Relaxed structures: amorphous SiO2/HfO2 with an oxide layer of 75% Nd and 25% Ge

Each slab has the added oxide between SiO2 below and HfO2 above. Learned potentials melted, quenched and relaxed it. DFT then relaxed only its middle, for up to 12 steps.

A slab (Ge2Hf24Nd6O109Si24), relaxed in r2SCAN:
165
Lattice="10.5 0 0 0 10.5 0 0 0 29" pbc="T T F"
O 6.786 10.088 5.063
O 1.712 0.873 5.192
O 9.535 0.22 5.269
O 4.285 0.281 5.256
O 4.627 8.132 5.323
O 7.779 2.079 5.623
O 3.583 2.873 5.615
O 4.343 5.45 5.57
O 2.183 6.984 5.638
Si 5.308 9.598 5.674
Si 8.001 0.454 5.801
Si 3.167 1.306 5.824
O 9.868 6.897 5.948
Si 0.483 0.132 6.003
Si 3.774 6.914 6.034
O 8.024 4.979 6.214
O 0.832 9.074 6.277
Si 4.42 4.039 6.398
Si 0.841 7.464 6.426
Si 7.532 3.424 6.546
O 5.934 3.531 6.605
Si 8.569 6.41 6.837
O 7.524 7.674 7.079
O 5.565 9.463 7.271
O 7.997 10.326 7.33
O 0.487 0.898 7.45
O 3.092 1.121 7.429
O 3.866 6.94 7.679
Si 7.041 9.083 7.833
O 8.294 2.97 7.898
O 3.903 4.361 7.912
O 1.005 6.893 7.95
O 9.058 6.115 8.347
Si 1.804 0.98 8.395
Si 3.947 5.738 8.785
Si 10.435 6.544 9.123
O 1.586 10.099 9.304
O 1.861 2.215 9.395
O 5.483 5.981 9.372
O 7.199 9.165 9.436
Si 7.862 2.867 9.478
O 7.358 1.349 9.709
O 6.741 3.897 10.036
O 0.263 5.257 10.049
O 10.416 7.936 9.956
O 9.54 10.384 10.036
O 2.98 5.827 10.062
Si 0.381 9.479 10.238
Si 7.927 10.419 10.203
O 9.159 3.112 10.398
Si 6.186 5.29 10.672
Si 2.179 2.434 10.952
O 3.356 3.492 11.122
Si 10.208 4.137 11.099
Si 3.38 5.051 11.474
O 0.836 3.045 11.581
O 7.319 6.068 11.552
O 2.708 1.12 11.721
O 4.96 5.278 11.748
O 0.864 9.559 11.765
O 7.599 10.36 11.778
O 9.709 4.741 12.461
O 2.54 5.674 12.666
O 5.394 9.153 12.823
Si 6.912 9.563 13.057
Si 2.959 1.097 13.324
Ge 7.311 6.52 13.278
Nd 3.65 7.758 13.258
O 7.852 8.211 13.303
Nd 8.814 1.735 13.441
O 6.827 2.843 13.423
Si 0.85 9.425 13.405
O 1.103 7.869 13.721
O 2.379 10.12 13.807
O 4.502 1.104 13.852
O 2.206 2.377 13.963
O 5.733 6.55 14.048
O 10.121 10.234 14.014
Nd 0.529 5.612 14.097
O 7.365 0.009 14.289
Ge 5.585 2.466 14.517
O 8.466 5.972 14.475
O 4.375 3.724 14.739
O 9.235 3.109 15.08
Si 2.929 3.116 15.306
O 3.685 7.772 15.427
O 1.991 4.399 15.614
Nd 8.645 8.924 15.754
O 6.091 1.716 16.04
Hf 8.536 4.578 16.083
Hf 5.261 6.739 16.055
Nd 4.3 10.384 16.069
O 3.225 1.922 16.31
O 10.293 5.45 16.335
O 6.131 8.543 16.284
O 6.543 5.126 16.462
O 0.184 8.8 16.529
Hf 1.529 5.163 17.58
O 2.808 10.013 17.744
O 8.033 3.405 17.784
O 3.658 4.927 17.77
O 8.096 7.381 17.761
O 7.951 10.289 17.751
Hf 6.811 1.658 17.99
O 2.264 7.066 17.966
O 5.447 6.807 18.116
Hf 1.292 8.769 18.094
O 5.392 0.112 18.244
Hf 6.462 8.668 18.392
O 1.532 3.433 18.484
Hf 6.258 4.826 18.545
O 5.428 2.942 18.683
O 10.371 5.561 18.908
O 10.463 1.076 19.115
Hf 3.456 3.554 19.393
O 10.215 8.627 19.382
Nd 9.863 3.248 19.451
Hf 3.768 6.755 19.496
Hf 9.053 6.902 19.451
Hf 3.729 10.289 19.535
Hf 9.084 10.365 19.538
O 4.917 8.574 19.699
O 7.752 1.514 19.854
O 7.722 5.3 19.862
O 2.961 1.625 19.957
O 4.937 5.138 19.996
O 2.391 5.262 20.046
O 2.418 8.741 19.998
O 7.68 8.656 20.008
O 3.66 3.417 21.629
O 8.911 3.413 21.625
O 3.661 6.916 21.627
O 8.91 6.912 21.625
O 3.66 10.414 21.628
O 8.91 10.411 21.626
O 1.132 3.413 21.824
O 6.383 3.412 21.823
O 1.133 6.915 21.822
O 6.381 6.912 21.821
O 1.133 10.415 21.823
O 6.381 10.413 21.821
Hf 2.245 1.664 22.112
Hf 7.495 1.663 22.108
Hf 2.245 5.166 22.112
Hf 7.496 5.163 22.108
Hf 2.247 8.665 22.11
Hf 7.495 8.663 22.108
Hf 4.91 3.413 23.213
Hf 10.158 3.412 23.211
Hf 4.909 6.912 23.212
Hf 10.158 6.912 23.211
Hf 4.909 10.412 23.212
Hf 10.159 10.412 23.212
O 0.803 1.662 23.635
O 3.611 1.666 23.586
O 6.054 1.662 23.634
O 8.861 1.665 23.583
O 0.802 5.163 23.634
O 3.611 5.169 23.587
O 6.054 5.162 23.633
O 8.861 5.164 23.584
O 0.803 8.663 23.635
O 3.612 8.665 23.587
O 6.054 8.662 23.631
O 8.861 8.663 23.583

A slab (Ge2Hf24Nd6O109Si24), relaxed in r2SCAN:
165
Lattice="10.5 0 0 0 10.5 0 0 0 29" pbc="T T F"
O 10.209 9.089 5.112
O 7.659 10.104 5.102
O 9.969 1.146 5.199
O 5.818 1.536 5.216
O 5.078 9.391 5.177
O 4.571 6.675 5.293
O 2.568 8.235 5.312
O 1.618 2.688 5.462
Si 9.177 10.267 5.632
Si 6.171 0 5.678
O 4.926 4.071 5.663
O 2.42 5.132 5.703
Si 4.148 8.184 5.766
Si 1.2 8.951 5.826
O 1.77 10.483 5.838
O 7.561 3.459 5.851
Si 0.911 1.338 5.968
Si 6.017 2.934 6.056
Si 4.015 5.354 6.081
Si 1.333 4.062 6.297
O 10.188 4.301 6.303
Si 8.727 3.839 6.941
O 0.701 8.116 7.13
O 6.209 0.022 7.308
O 9.097 10.41 7.272
O 4.386 8.223 7.389
O 0.667 1.459 7.568
O 5.759 2.565 7.627
O 4.184 5.686 7.69
O 1.819 3.884 7.818
O 8.077 5.046 7.802
O 8.884 2.545 7.914
Si 9.695 1.157 8.158
Si 5.887 1.155 8.418
Si 4.749 7.035 8.449
O 1.677 6.344 8.722
O 6.361 6.863 8.659
Si 0.97 7.788 8.665
O 4.304 0.949 8.851
Si 7.198 5.534 9.107
Si 1.947 4.794 9.187
O 10.01 7.768 9.377
O 1.938 8.823 9.45
O 9.971 0.822 9.71
O 6.716 0.963 9.778
O 3.457 4.588 9.762
O 6.009 4.637 9.829
O 4.279 6.988 10.003
Si 3.576 1.079 10.255
O 2.071 1.622 10.316
O 8.28 5.911 10.292
O 0.929 4.446 10.37
Si 4.635 5.356 10.646
Si 8.983 7.415 10.576
O 7.783 8.441 10.779
Si 0.565 1.075 10.902
Si 2.22 9.196 11.002
O 3.619 10.094 10.952
O 4.674 2.007 11.187
Si 6.424 1.364 11.349
O 0.989 10.105 11.516
Nd 5.773 8.41 11.62
O 7.322 2.595 11.716
O 5.689 6.053 11.787
O 9.86 7.243 11.938
O 0.048 2.076 11.996
O 2.639 8.035 12.016
O 3.761 4.654 12.095
O 6.14 0.134 12.31
Nd 1.105 3.966 12.502
Ge 4.182 3.073 12.651
Nd 7.162 4.566 12.671
O 2.812 2.363 13.408
O 5.511 2.919 13.728
O 9.328 4.819 13.744
O 1.325 6.2 13.695
Hf 9.928 6.944 13.831
O 7.69 7.12 13.767
O 4.976 7.534 13.929
Hf 2.903 7.552 13.929
O 2.856 9.555 14.495
Si 6.353 6.997 14.677
O 0.069 2.894 14.876
O 0.083 8.404 14.948
Nd 4.288 1.099 14.957
O 6.237 5.404 15.029
Si 9.391 3.987 15.157
O 7.982 3.24 15.548
O 2.467 7.44 15.879
O 6.139 0.028 15.97
O 10.438 0.414 16.024
O 6.494 7.837 16.04
Hf 1.459 9.473 15.96
Ge 0.857 1.998 16.211
O 2.37 1.064 16.306
O 9.739 5.05 16.324
O 4.699 3.063 16.491
Hf 6.389 4.105 16.602
O 1.76 3.588 16.76
Nd 8.288 0.938 16.905
Si 6.06 9.157 16.855
O 10.228 2.353 17.639
O 4.68 8.915 17.622
O 3.975 5.416 17.758
Hf 2.788 7.138 17.794
O 6.939 2.54 17.942
O 1.992 9.064 17.907
O 7.356 9.401 17.863
Hf 3.357 3.294 18.03
Hf 0.357 4.568 17.965
O 6.742 5.477 18.094
O 1.2 6.228 18.41
O 4.189 1.512 18.756
O 9.22 0.349 19.211
O 9.441 4.306 19.345
O 1.532 3.342 19.367
Hf 5.061 5.813 19.522
O 9.058 7.516 19.493
Nd 3.568 9.83 19.473
Hf 0.113 1.837 19.62
Hf 5.86 2.268 19.6
Hf 8.127 5.743 19.644
O 3.728 7.336 19.639
O 4.401 3.871 19.658
Hf 8.128 9.239 19.67
O 6.572 0.399 20.127
O 1.477 0.553 20.094
O 6.586 7.249 20.13
O 6.774 4.128 20.215
O 5.223 2.203 21.728
O 10.473 2.201 21.724
O 5.226 5.702 21.727
O 10.478 5.704 21.726
O 5.226 9.204 21.728
O 10.476 9.206 21.727
O 2.501 2.203 21.926
O 7.752 2.202 21.923
O 2.505 5.701 21.924
O 7.754 5.702 21.921
O 2.504 9.203 21.924
O 7.753 9.203 21.93
Hf 1.39 0.451 22.209
Hf 6.641 0.452 22.213
Hf 1.391 3.952 22.21
Hf 6.64 3.952 22.21
Hf 1.393 7.452 22.21
Hf 6.642 7.452 22.212
Hf 3.976 2.202 23.315
Hf 9.228 2.201 23.311
Hf 3.978 5.7 23.314
Hf 9.227 5.701 23.311
Hf 3.978 9.202 23.313
Hf 9.23 9.201 23.315
O 0.026 0.453 23.683
O 2.833 0.453 23.737
O 5.274 0.454 23.686
O 8.084 0.454 23.739
O 0.023 3.952 23.681
O 2.832 3.953 23.739
O 5.274 3.951 23.684
O 8.082 3.952 23.734
O 8.084 7.449 23.738
O 0.025 7.453 23.682
O 2.834 7.453 23.736
O 5.275 7.45 23.684

A slab (Ge2Hf24Nd6O109Si24), relaxed in r2SCAN:
165
Lattice="10.5 0 0 0 10.5 0 0 0 30" pbc="T T F"
O 7.376 3.233 5.401
O 6.539 0.26 5.809
Si 7.037 1.801 6.186
O 9.09 5.178 6.301
Si 7.638 4.477 6.442
O 6.461 5.6 6.355
O 8.537 1.467 6.714
O 4.227 7.091 6.815
O 10.352 9.984 6.771
O 5.668 2.308 6.926
O 6.605 8.215 6.874
O 0.634 2.072 6.994
O 10.481 7.232 7.029
Si 6.073 9.755 7.026
Si 5.798 6.813 7.184
O 4.453 9.65 7.163
Si 9.944 0.983 7.3
O 2.06 8.692 7.296
O 3.15 3.108 7.391
O 0.946 4.693 7.403
Si 10.15 5.696 7.426
Si 0.469 8.68 7.546
Si 3.575 8.362 7.633
Si 1.544 3.213 7.732
O 7.687 3.846 7.94
Si 4.573 2.698 8.052
O 6.627 10.364 8.441
O 5.784 6.479 8.791
O 9.738 0.863 8.901
O 9.519 5.755 8.92
O 4.537 1.378 9.008
O 5.279 3.87 8.966
O 0.088 8.867 9.128
O 3.736 7.984 9.222
O 1.504 2.949 9.32
Si 6.876 3.673 9.324
Si 5.978 0.838 9.573
O 6.982 2.13 9.816
Si 0.044 10.344 9.864
O 1.549 0.464 10.21
Si 5.705 5.917 10.285
O 6.963 4.862 10.422
Si 1.829 2.063 10.587
Si 9.749 6.05 10.575
O 4.164 5.329 10.684
O 0.827 6.308 10.686
O 5.875 0.008 10.939
O 8.873 7.404 10.937
Nd 2.693 7.286 10.998
O 3.248 2.682 11.107
O 9.652 10.048 11.134
O 5.849 7.077 11.418
O 0.756 2.409 11.704
Si 3.83 4.056 11.763
O 9.348 4.915 11.763
Si 9.15 8.7 11.898
O 5.171 3.768 12.525
Si 6.356 10.19 12.453
O 7.777 9.332 12.568
O 2.721 4.817 12.738
Si 5.469 7.476 12.954
O 10.253 8.321 12.977
O 5.289 9.082 13.011
O 3.902 6.997 13.167
O 6.524 1.001 13.337
Si 0.775 2.174 13.299
Si 9.26 4.358 13.32
O 0.004 0.839 13.617
O 0.114 3.556 13.834
O 2.296 2.117 13.892
O 8.099 3.308 13.868
Si 3.209 5.724 14.032
O 6.452 6.782 14.004
Nd 8.523 0.768 14.503
O 9.287 5.527 14.45
Nd 5.726 3.179 14.568
O 4.342 0.848 14.923
O 2.058 6.409 14.93
O 4.245 5.056 15.035
Nd 10.415 7.408 14.989
Si 2.869 1.44 15.242
O 6.992 9.625 15.557
O 1.895 0.318 15.835
Ge 6.497 6.448 15.756
O 6.804 4.742 16.028
O 9.708 9.543 16.047
O 3.315 2.696 16.226
O 9.69 1.865 16.276
O 8.102 7.112 16.27
Hf 5.407 0.018 16.394
Nd 8.979 4.065 16.404
O 6.586 1.627 16.639
O 5.239 7.338 16.581
Hf 0.35 0.468 17.07
Hf 8.078 8.925 17.087
Nd 3.139 6.45 17.183
O 0.731 7.356 17.186
Ge 2.977 3.203 17.876
O 4.249 0.341 18.002
O 1.52 1.977 17.993
O 1.862 4.604 18.017
O 4.446 4.33 18.138
O 6.495 9.802 18.133
O 9.007 0.121 18.368
O 9.358 5.25 18.388
Hf 7.262 1.376 18.571
O 8.432 2.896 18.659
O 1.378 10.055 18.801
Hf 10.35 6.925 18.865
O 8.617 8.046 18.896
O 1.915 6.813 19.418
O 5.788 2.17 19.649
O 3.993 8.436 19.552
Hf 4.998 10.079 19.665
O 3.06 2.946 19.77
Hf 1.574 1.446 19.923
Hf 5.223 4.049 20.031
Hf 9.013 4.16 20.06
Hf 1.833 4.754 20.11
O 0.376 3.125 20.197
Hf 2.075 8.782 20.185
Hf 9.032 9.589 20.171
O 7.04 4.886 20.425
O 0.089 8.286 20.435
O 7.153 0.063 20.478
O 3.249 0.246 20.629
O 10.475 5.585 20.634
O 10.468 0.446 20.718
O 3.681 5.314 20.691
O 1.799 4.198 22.268
O 5.293 4.199 22.267
O 8.796 4.203 22.262
O 1.794 9.449 22.265
O 5.302 9.45 22.263
O 8.792 9.451 22.266
O 8.796 1.479 22.45
O 1.795 1.474 22.465
O 5.298 1.474 22.459
O 1.798 6.724 22.461
O 5.296 6.726 22.457
O 8.796 6.727 22.458
Hf 0.043 0.361 22.749
Hf 3.546 0.361 22.748
Hf 7.048 0.359 22.748
Hf 0.046 5.612 22.748
Hf 7.045 5.611 22.748
Hf 3.547 5.609 22.753
Hf 5.298 2.944 23.85
Hf 8.796 2.945 23.845
Hf 1.796 8.195 23.849
Hf 5.297 8.195 23.848
Hf 8.795 8.196 23.849
Hf 1.796 2.947 23.853
O 0.044 4.239 24.22
O 3.546 4.237 24.227
O 7.045 4.236 24.218
O 0.041 9.489 24.221
O 3.546 9.488 24.217
O 7.045 9.488 24.224
O 0.041 1.797 24.276
O 3.548 1.796 24.276
O 7.05 1.794 24.273
O 0.046 7.047 24.274
O 3.548 7.048 24.276
O 7.045 7.045 24.275

A slab (Ge2Hf24Nd6O109Si24), relaxed in r2SCAN:
165
Lattice="10.5 0 0 0 10.5 0 0 0 29" pbc="T T F"
O 6.931 1.698 5.074
O 6.355 4.455 5.303
O 7.755 9.486 5.298
O 8.863 3.273 5.423
O 6.727 7.056 5.573
Si 7.271 3.165 5.718
O 9.401 7.14 5.661
Si 6.895 0.259 5.875
O 0.881 2.665 5.911
O 5.298 10.439 5.878
O 4.234 6.1 5.988
Si 8.002 7.991 5.96
Si 5.842 5.8 6.119
O 1.516 6.285 6.127
O 3.029 1.208 6.496
O 3.01 3.944 6.518
Si 10.006 3.238 6.56
Si 2.876 5.554 6.712
Si 10.464 6.344 6.667
Si 2.219 2.569 6.83
O 10.113 4.796 7.006
Si 4.367 0.51 7.081
O 7.133 3.147 7.331
O 7.339 0.576 7.434
O 8.03 8.326 7.544
O 6.109 5.636 7.706
O 9.803 2.257 7.878
O 5.075 1.674 7.984
O 4.183 9.731 8.043
O 10.271 7.116 8.091
Si 6.678 1.872 8.201
O 2.779 5.827 8.311
O 1.797 2.549 8.41
Si 8.895 7.682 8.749
Si 0.365 2.225 9.088
Si 6.348 6.13 9.201
O 5.559 7.581 9.309
O 7.948 6.49 9.448
Si 4.501 8.851 9.361
O 3.069 8.139 9.645
O 6.962 2.231 9.744
O 0.419 0.788 9.821
Si 2.799 6.548 9.783
O 9.276 8.737 9.894
O 6.106 4.736 10.058
O 10.493 3.349 10.198
O 5.019 10.009 10.373
O 1.378 6.336 10.512
O 4.567 2.266 10.675
Si 5.967 3.152 10.72
O 3.882 5.965 10.856
O 2.682 0.305 11.119
Si 4.265 0.721 11.185
Si 1.096 0.484 11.271
Si 9.526 8.674 11.51
Si 0.029 3.194 11.821
O 9.828 7.036 11.789
O 0.401 9.595 11.823
Si 0.758 6.244 11.993
Nd 7.902 5.244 12.123
O 0.85 1.837 12.174
O 6.494 3.417 12.186
Si 4.553 6.61 12.224
O 6.176 6.72 12.182
O 0.675 4.623 12.37
O 8.278 9.09 12.368
O 9.125 3.135 12.53
O 4.047 8.067 12.63
O 4.813 0.605 12.667
O 1.435 6.852 13.295
O 4.107 5.529 13.404
Nd 6.615 8.639 13.837
Nd 2.428 8.857 14.097
O 8.636 5.696 14.192
O 2.577 0.655 14.295
Nd 8.568 1.901 14.431
O 6.789 0.565 14.47
Hf 4.855 0.806 14.608
O 9.798 0.067 14.721
Nd 1.704 5.122 15.008
Si 4.462 5.949 14.969
O 5.992 6.37 15.043
O 4.589 9.431 15.059
O 3.342 7.053 15.383
O 1.022 2.808 15.594
O 8.161 8.483 15.636
O 7.597 3.527 15.725
Ge 2.21 1.495 15.809
O 3.948 4.638 15.773
Si 9.472 9.48 15.828
O 3.947 2.1 15.9
Hf 7.698 5.471 15.856
O 0.406 8.715 16.156
O 2.318 0.196 17.017
O 1.496 5.225 17.23
Nd 4.192 8.662 17.345
O 9.004 10.173 17.261
O 6.087 4.706 17.431
O 9.051 4.953 17.368
Hf 4.369 3.421 17.508
O 6.097 7.292 17.544
O 6.069 9.989 17.487
O 9.37 2.29 17.621
O 5.974 2.156 17.668
O 2.389 2.627 17.837
Hf 0.555 3.481 17.916
O 9.423 7.616 17.893
O 2.16 7.74 17.851
Hf 7.571 8.696 17.937
Hf 7.617 3.35 18
Ge 0.548 8.434 18.021
O 3.924 4.872 18.816
O 0.592 9.976 18.923
Hf 2.423 0.882 19.038
Hf 5.838 0.678 19.11
Hf 9.358 0.737 19.062
Hf 5.822 6.004 19.084
Hf 2.28 6.081 19.06
O 4.017 10.125 19.125
Hf 9.29 6.011 19.189
O 0.511 4.758 19.448
O 7.683 10.024 19.448
O 0.577 1.996 19.521
O 4.173 2.096 19.494
O 7.592 4.769 19.465
O 4.125 7.226 19.544
O 7.654 2.027 19.577
O 0.544 7.306 19.636
O 7.554 7.306 19.582
O 2.349 0.879 21.232
O 5.851 0.88 21.231
O 9.347 0.873 21.229
O 2.343 6.128 21.229
O 5.849 6.13 21.227
O 9.352 6.123 21.227
O 2.349 3.404 21.42
O 5.849 3.406 21.418
O 9.349 3.399 21.423
O 2.349 8.654 21.421
O 5.848 8.656 21.418
O 9.35 8.651 21.42
Hf 0.599 2.286 21.712
Hf 4.099 2.289 21.712
Hf 7.598 2.286 21.713
Hf 0.598 7.534 21.713
Hf 4.097 7.54 21.71
Hf 7.598 7.538 21.708
Hf 2.348 4.872 22.811
Hf 5.849 4.873 22.808
Hf 9.349 4.871 22.812
Hf 2.349 10.121 22.813
Hf 5.85 10.122 22.812
Hf 9.349 10.12 22.812
O 0.597 0.911 23.184
O 4.099 0.914 23.183
O 7.599 0.913 23.188
O 0.6 3.721 23.238
O 4.099 3.723 23.238
O 7.596 3.724 23.238
O 0.596 6.162 23.188
O 4.097 6.164 23.179
O 7.598 6.165 23.18
O 0.599 8.97 23.24
O 4.1 8.972 23.239
O 7.598 8.972 23.235

A slab (Ge2Hf24Nd6O109Si24), relaxed in r2SCAN:
165
Lattice="10.5 0 0 0 10.5 0 0 0 29" pbc="T T F"
O 0.493 5.216 5.009
O 2.573 7.153 5.197
O 10.473 7.84 5.452
O 10.097 2.412 5.612
Si 1.056 6.641 5.634
O 5.292 7.533 5.716
O 3.752 9.564 5.749
O 7.954 8.522 5.862
Si 0.107 3.94 6.001
Si 3.743 7.962 6.049
O 7.368 5.939 6.076
O 5.491 1.182 6.215
Si 6.806 7.455 6.332
O 10.063 10.273 6.339
Si 9.496 8.738 6.404
O 2.925 1.389 6.488
Si 4.159 0.345 6.641
O 8.011 1.134 6.749
Si 9.605 1.288 6.721
O 1.523 3.655 6.705
O 6.892 3.44 6.869
O 9.396 4.462 6.938
Si 6.64 1.864 7.146
Si 7.82 4.749 7.102
O 1.114 6.364 7.226
Si 2.595 2.684 7.378
O 3.295 7.754 7.613
O 3.906 3.559 7.697
O 6.683 7.696 7.944
O 9.544 8.254 7.965
O 10.08 1.79 8.214
O 5.128 5.672 8.165
O 4.412 10.347 8.177
Si 2.109 6.927 8.358
O 7.615 5.301 8.62
O 6.284 1.548 8.712
O 2.072 2.208 8.814
Si 4.027 4.717 8.818
Si 6.416 6.373 8.828
O 2.711 5.613 9.101
Si 5.579 0.205 9.309
Si 0.585 2.13 9.399
O 1.199 7.821 9.375
Si 10.056 8.036 9.477
O 6.918 9.828 9.612
O 0.187 3.538 10.095
O 9.32 6.83 10.219
O 9.543 9.402 10.205
O 4.593 4.296 10.291
O 0.744 1.01 10.548
O 6.186 6.422 10.478
O 4.771 0.232 10.721
Si 8.112 9.955 10.739
Si 5.171 5.408 11.348
O 8.345 0.86 11.458
Si 10.411 3.894 11.652
O 3.018 1.843 11.79
Si 1.483 1.353 11.93
O 7.537 8.933 11.898
Si 4.363 0.972 12.091
O 8.86 3.775 12.08
Nd 8.454 6.13 12.061
O 0.387 5.319 12.172
O 4.095 6.081 12.268
O 5.599 1.999 12.374
O 6.251 4.616 12.36
O 0.654 2.673 12.529
O 1.324 0.188 12.979
Si 5.83 3.312 13.273
O 9.461 8.137 13.278
Nd 8.975 1.75 13.38
O 4.111 0.126 13.47
O 1.691 7.72 13.451
Si 7.922 8.766 13.463
Nd 2.298 5.586 13.563
O 7.006 7.516 13.873
O 4.557 3.625 14.173
Si 0.322 7.949 14.189
O 7.019 2.859 14.306
O 7.957 10.132 14.369
Hf 2.313 0.131 14.764
O 10.472 6.58 15.049
O 9.492 3.575 15.145
O 0.427 9.279 15.117
O 0.447 1.253 15.243
O 1.823 3.799 15.324
Nd 5.655 0.641 15.452
O 3.58 5.663 15.544
Nd 5.635 6.613 15.524
O 3.438 1.56 15.699
Ge 0.437 2.913 15.866
O 7.932 5.695 15.897
O 3.082 9.213 15.927
Hf 3.738 3.702 16.068
Hf 7.703 3.701 16.156
O 8.505 1.428 16.443
O 8.476 8.262 16.447
Hf 9.568 10.169 16.367
Ge 9.415 6.653 16.485
O 5.725 4.618 16.685
O 6.144 2.304 16.918
O 0.292 7.738 17.437
O 6.391 10.255 17.388
O 0.392 2.96 17.598
O 5.688 7.441 17.62
Hf 2.138 8.797 17.642
O 0.699 10.437 17.562
O 9.748 5.489 17.824
O 3.837 3.319 18.132
O 7.863 3.613 18.222
Hf 7.243 8.562 18.242
Hf 7.447 1.338 18.267
O 8.729 10.108 18.383
Hf 5.688 3.857 18.617
O 2.896 7.195 18.587
O 3.314 9.896 18.751
Hf 9.922 3.743 19.085
O 8.463 7.365 19.187
Hf 10.351 7.042 19.311
Hf 10.417 0.319 19.416
Hf 4.668 7.277 19.383
O 9.055 1.858 19.478
Nd 3.532 1.333 19.601
O 5.978 2.026 19.633
O 5.647 5.517 19.715
O 0.699 8.913 19.834
O 1.166 1.823 19.885
O 0.592 5.258 19.906
O 6.014 8.769 19.855
O 4.753 0.167 21.5
O 10.004 0.164 21.495
O 4.753 3.67 21.502
O 10.005 3.665 21.491
O 4.753 7.166 21.502
O 10.002 7.164 21.492
O 2.033 0.163 21.699
O 7.283 0.163 21.686
O 2.034 3.662 21.696
O 7.283 3.663 21.687
O 2.033 7.165 21.697
O 7.28 7.161 21.694
Hf 0.92 1.912 21.981
Hf 6.168 1.912 21.977
Hf 0.921 5.413 21.977
Hf 6.166 5.41 21.985
Hf 0.919 8.912 21.98
Hf 6.168 8.913 21.979
Hf 3.507 0.163 23.087
Hf 8.754 0.161 23.078
Hf 3.506 3.663 23.088
Hf 8.756 3.66 23.076
Hf 3.506 7.163 23.089
Hf 8.757 7.159 23.078
O 10.052 5.41 23.449
O 2.361 1.913 23.513
O 4.803 1.916 23.454
O 7.61 1.91 23.5
O 10.051 1.915 23.452
O 2.36 5.413 23.508
O 4.803 5.414 23.463
O 7.611 5.409 23.506
O 2.362 8.914 23.512
O 4.805 8.915 23.458
O 7.611 8.914 23.501
O 10.052 8.909 23.452
